Relaxed structures: Im-3m Na(110) on Fd-3m ZrMo2(111)

8 cells of Na(110) on 4 of ZrMo2(111), with [3-31] along [1-21]; the film is strained by +3.1% and −2.3% in the plane and +0.0% along its normal. The learned potential PET-MAD placed the film on the substrate, for up to three pairs of terminations. DFT then relaxed up to 6 Å on each side of the interface, with the rest of the substrate held and the rest of the film rigid, and the same atoms of each slab alone.

The interface (Mo48Na32Zr24), relaxed in r2SCAN+rVV10:
104
Lattice="0 9.2921 0 -10.7296 0 0 0 0 35.84" pbc="T T F"
Zr -8.04 1.557 6.559
Zr -2.676 1.557 6.559
Zr -10.723 6.203 6.559
Zr -5.358 6.203 6.559
Mo -10.725 -0.001 7.033
Mo -5.36 -0.001 7.033
Mo -8.043 4.645 7.033
Mo -2.678 4.645 7.033
Zr -10.722 3.098 7.498
Zr -5.357 3.098 7.498
Zr -8.04 7.744 7.498
Zr -2.675 7.744 7.498
Mo -9.381 0.776 9.098
Mo -6.702 0.776 9.101
Mo -4.016 0.776 9.098
Mo -1.337 0.776 9.101
Mo -8.043 3.094 9.1
Mo -2.678 3.094 9.1
Mo -9.384 5.422 9.101
Mo -6.698 5.422 9.098
Mo -4.02 5.422 9.101
Mo -1.334 5.422 9.098
Mo -10.725 7.74 9.1
Mo -5.361 7.74 9.1
Zr -10.728 3.099 10.731
Zr -5.363 3.099 10.731
Zr -8.046 7.745 10.731
Zr -2.681 7.745 10.731
Mo -8.047 1.549 11.258
Mo -2.682 1.549 11.258
Mo -5.365 6.195 11.258
Mo 0 6.195 11.258
Zr -5.365 0 11.811
Zr 0 0 11.811
Zr -8.047 4.646 11.811
Zr -2.682 4.646 11.811
Mo -10.726 4.661 13.449
Mo -8.044 0.008 13.467
Mo -2.688 0.011 13.458
Mo -9.382 2.322 13.456
Mo -6.71 2.33 13.456
Mo -4.016 2.326 13.461
Mo -1.356 2.321 13.459
Mo -5.37 4.656 13.461
Mo -9.401 6.982 13.46
Mo -6.697 6.982 13.459
Mo -4.028 6.969 13.469
Mo -1.334 6.972 13.467
Zr -5.354 0.003 15.087
Zr -0.025 0.004 15.102
Zr -8.057 4.677 15.068
Zr -2.67 4.655 15.093
Mo -10.721 3.088 15.594
Mo -5.373 3.127 15.622
Mo -2.685 7.723 15.627
Mo -8.046 7.793 15.636
Zr -2.692 1.541 16.314
Zr -8.076 1.572 16.261
Zr -10.723 6.222 16.277
Zr -5.35 6.217 16.284
Mo -5.463 1.595 17.651
Mo -4 3.914 17.717
Mo -1.209 3.885 17.684
Mo -6.931 3.956 17.744
Mo -8.002 6.369 17.697
Mo -0.008 1.424 17.792
Mo -9.287 3.909 17.753
Mo -4.04 8.476 17.786
Mo -1.437 8.453 17.78
Mo -6.5 8.618 17.819
Mo -9.47 8.669 17.806
Mo -2.687 5.955 17.869
Na -10.49 6.175 19.805
Na -8.044 1.895 19.885
Na -5.521 5.511 20.022
Na -4.21 1.355 20.377
Na -1.959 3.779 20.619
Na -0.374 0.356 20.739
Na -7.564 8.044 20.748
Na -3.027 7.461 20.767
Na -7.874 5.412 23.424
Na -6.52 1.884 23.524
Na -10.501 3.026 23.521
Na -3.907 4.333 23.577
Na -1.101 6.566 23.628
Na -2.521 0.812 23.702
Na -5.224 7.792 23.666
Na -9.225 8.891 23.781
Na -0.497 0.202 26.586
Na -4.52 1.364 26.586
Na -8.544 2.526 26.586
Na -1.838 3.687 26.586
Na -5.862 4.848 26.586
Na -9.885 6.01 26.586
Na -3.179 7.171 26.586
Na -7.203 8.333 26.586
Na -2.508 0.787 29.541
Na -6.532 1.949 29.541
Na -10.556 3.11 29.541
Na -3.849 4.272 29.541
Na -7.873 5.433 29.541
Na -1.167 6.595 29.541
Na -5.191 7.756 29.541
Na -9.214 8.918 29.541

The strained slab of Im-3m Na(110) alone (Na32), relaxed in r2SCAN+rVV10:
32
Lattice="0 9.2921 0 -10.7296 0 0 0 0 22.4" pbc="T T F"
Na -0.52 0.185 6.806
Na -4.556 1.354 6.805
Na -8.572 2.515 6.809
Na -1.865 3.674 6.815
Na -5.896 4.849 6.822
Na -9.912 5.991 6.799
Na -3.208 7.157 6.801
Na -7.235 8.32 6.817
Na -2.541 0.79 9.699
Na -6.565 1.943 9.709
Na -10.575 3.105 9.708
Na -3.881 4.267 9.711
Na -7.916 5.433 9.709
Na -1.194 6.589 9.7
Na -5.218 7.745 9.707
Na -9.248 8.915 9.71
Na -0.53 0.198 12.646
Na -4.553 1.359 12.646
Na -8.577 2.521 12.646
Na -1.871 3.682 12.646
Na -5.894 4.844 12.646
Na -9.918 6.005 12.646
Na -3.212 7.167 12.646
Na -7.236 8.328 12.646
Na -2.541 0.782 15.601
Na -6.565 1.944 15.601
Na -10.588 3.105 15.601
Na -3.882 4.267 15.601
Na -7.906 5.428 15.601
Na -1.2 6.59 15.601
Na -5.224 7.751 15.601
Na -9.247 8.913 15.601

The interface (Mo48Na32Zr24), relaxed in r2SCAN+rVV10:
104
Lattice="0 9.2921 0 -10.7296 0 0 0 0 35.84" pbc="T T F"
Mo -9.438 0.746 6.738
Mo -6.662 0.745 6.733
Mo -4.073 0.746 6.738
Mo -1.298 0.745 6.733
Mo -8.053 3.151 6.746
Mo -2.688 3.151 6.746
Mo -9.345 5.391 6.733
Mo -6.755 5.392 6.738
Mo -3.98 5.391 6.733
Mo -1.391 5.392 6.738
Mo -5.37 7.797 6.746
Mo -0.005 7.797 6.746
Zr -5.366 3.099 8.19
Zr -0.001 3.099 8.19
Zr -8.048 7.745 8.19
Zr -2.683 7.745 8.19
Mo -8.048 1.55 8.775
Mo -2.683 1.55 8.775
Mo -5.365 6.196 8.775
Mo 0 6.196 8.775
Zr -5.367 0.002 9.331
Zr -0.003 0.002 9.331
Zr -8.05 4.648 9.331
Zr -2.685 4.648 9.331
Mo -9.39 2.323 10.925
Mo -6.705 2.323 10.925
Mo -4.025 2.323 10.925
Mo -1.34 2.323 10.925
Mo -5.367 4.641 10.922
Mo -0.002 4.641 10.922
Mo -9.387 6.969 10.925
Mo -6.708 6.969 10.925
Mo -4.023 6.969 10.925
Mo -1.343 6.969 10.925
Mo -8.049 9.287 10.922
Mo -2.684 9.287 10.922
Zr -5.365 0 12.568
Zr 0 0 12.568
Zr -8.047 4.646 12.568
Zr -2.682 4.646 12.568
Mo -5.367 3.099 13.126
Mo 0.001 3.092 13.105
Mo -8.04 7.749 13.108
Mo -2.692 7.746 13.104
Zr -0.001 6.192 13.636
Zr -8.045 1.552 13.672
Zr -2.691 1.556 13.663
Zr -5.362 6.194 13.673
Mo -1.353 8.52 15.245
Mo -5.374 1.554 15.306
Mo -0.008 1.557 15.279
Mo -9.396 3.871 15.278
Mo -6.706 3.868 15.308
Mo -4.034 3.868 15.307
Mo -1.343 3.869 15.264
Mo -8.043 6.193 15.268
Mo -2.683 6.194 15.275
Mo -9.389 8.508 15.26
Mo -6.707 8.513 15.299
Mo -4.018 8.525 15.293
Zr -0.012 6.18 16.801
Zr -8.076 1.533 16.913
Zr -2.679 1.568 16.899
Zr -5.344 6.199 16.915
Mo -10.701 0.009 17.396
Mo -8.09 4.6 17.443
Mo -5.376 9.241 17.44
Mo -2.706 4.682 17.452
Zr -8.124 7.681 17.83
Zr -2.556 7.788 17.826
Zr -5.381 3.087 17.911
Zr -0.057 3.148 17.854
Na -10.467 6.084 20.086
Na -3.87 0.769 20.215
Na -6.664 5.519 20.227
Na -8.462 2.791 20.253
Na -0.385 0.316 20.42
Na -2.361 3.581 20.421
Na -6.984 9.248 20.441
Na -3.814 6.542 20.476
Na -6.483 2.355 23.226
Na -10.66 3.428 23.169
Na -8.073 5.831 23.332
Na -1.323 6.981 23.261
Na -3.973 4.599 23.447
Na -5.293 8.084 23.392
Na -9.224 9.281 23.37
Na -2.579 1.107 23.46
Na -0.581 0.584 26.276
Na -4.605 1.745 26.276
Na -8.629 2.907 26.276
Na -1.923 4.068 26.276
Na -5.946 5.23 26.276
Na -9.97 6.391 26.276
Na -3.264 7.553 26.276
Na -7.287 8.714 26.276
Na -9.299 0.007 29.231
Na -2.593 1.168 29.231
Na -6.617 2.33 29.231
Na -10.64 3.491 29.231
Na -3.934 4.653 29.231
Na -7.958 5.814 29.231
Na -1.252 6.976 29.231
Na -5.275 8.137 29.231

The interface (Mo48Na32Zr24), relaxed in r2SCAN+rVV10:
104
Lattice="0 9.2921 0 -10.7296 0 0 0 0 35.84" pbc="T T F"
Mo -5.369 0.011 6.598
Mo -0.004 0.011 6.598
Mo -8.051 4.657 6.598
Mo -2.686 4.657 6.598
Zr -10.725 3.111 7.012
Zr -5.36 3.111 7.012
Zr -8.042 7.756 7.012
Zr -2.678 7.756 7.012
Mo -9.372 0.786 8.496
Mo -6.715 0.787 8.501
Mo -4.007 0.786 8.496
Mo -1.35 0.787 8.501
Mo -8.044 3.085 8.498
Mo -2.679 3.085 8.498
Mo -9.397 5.433 8.501
Mo -6.689 5.433 8.496
Mo -4.032 5.433 8.501
Mo -1.325 5.433 8.496
Mo -10.726 7.731 8.498
Mo -5.361 7.731 8.498
Zr -5.364 3.102 10.13
Zr 0.001 3.102 10.13
Zr -8.047 7.748 10.13
Zr -2.682 7.748 10.13
Mo -8.046 1.551 10.658
Mo -2.681 1.551 10.658
Mo -10.728 6.197 10.658
Mo -5.364 6.197 10.658
Zr -5.364 0.002 11.231
Zr 0.001 0.002 11.231
Zr -8.046 4.648 11.231
Zr -2.682 4.648 11.231
Mo -8.047 0 12.849
Mo -2.682 0 12.849
Mo -9.388 2.323 12.849
Mo -6.706 2.323 12.849
Mo -4.024 2.323 12.849
Mo -1.341 2.323 12.849
Mo -5.365 4.646 12.849
Mo 0 4.646 12.849
Mo -9.388 6.969 12.849
Mo -6.706 6.969 12.849
Mo -4.024 6.969 12.849
Mo -1.341 6.969 12.849
Zr -8.05 4.634 14.501
Zr -2.682 4.648 14.501
Zr -10.727 9.284 14.503
Zr -5.367 9.29 14.498
Mo -5.359 3.099 15.021
Mo -0.004 3.089 15.022
Mo -8.046 7.736 15.01
Mo -2.684 7.762 14.998
Zr -8.05 1.539 15.578
Zr -2.679 1.562 15.576
Zr -5.369 6.197 15.566
Zr 0.001 6.191 15.575
Mo -5.342 1.517 17.196
Mo -0.017 1.452 17.189
Mo -9.405 3.849 17.238
Mo -6.723 3.877 17.227
Mo -1.387 3.928 17.236
Mo -3.958 3.95 17.232
Mo -8.047 6.125 17.193
Mo -2.684 6.262 17.196
Mo -9.387 8.477 17.245
Mo -6.665 8.51 17.233
Mo -1.333 8.536 17.238
Mo -4.061 8.563 17.229
Zr -8.054 1.496 18.584
Zr -2.671 1.645 18.604
Zr -10.71 6.139 18.613
Zr -5.379 6.155 18.602
Na -5.353 3.029 20.227
Na -0.079 2.983 20.233
Na -7.938 7.781 20.182
Na -8.097 4.647 20.252
Na -2.679 5.182 20.27
Na -4.774 8.985 20.322
Na -0.382 8.992 20.307
Na -8.027 1.36 21.948
Na -5.123 6.072 22.74
Na -3.229 2.595 22.947
Na -0.455 5.078 23.06
Na -2.278 8.167 23.196
Na -8.836 7.471 23.435
Na -5.742 0.223 23.642
Na -10.646 1.442 23.594
Na -7.542 3.994 23.647
Na -8.173 0.898 26.285
Na -1.467 2.059 26.285
Na -5.491 3.221 26.285
Na -9.514 4.382 26.285
Na -2.808 5.544 26.285
Na -6.832 6.705 26.285
Na -0.126 7.867 26.285
Na -4.15 9.028 26.285
Na -6.161 0.321 29.24
Na -10.185 1.482 29.24
Na -3.479 2.644 29.24
Na -7.503 3.805 29.24
Na -0.796 4.967 29.24
Na -4.82 6.128 29.24
Na -8.844 7.29 29.24
Na -2.138 8.451 29.24
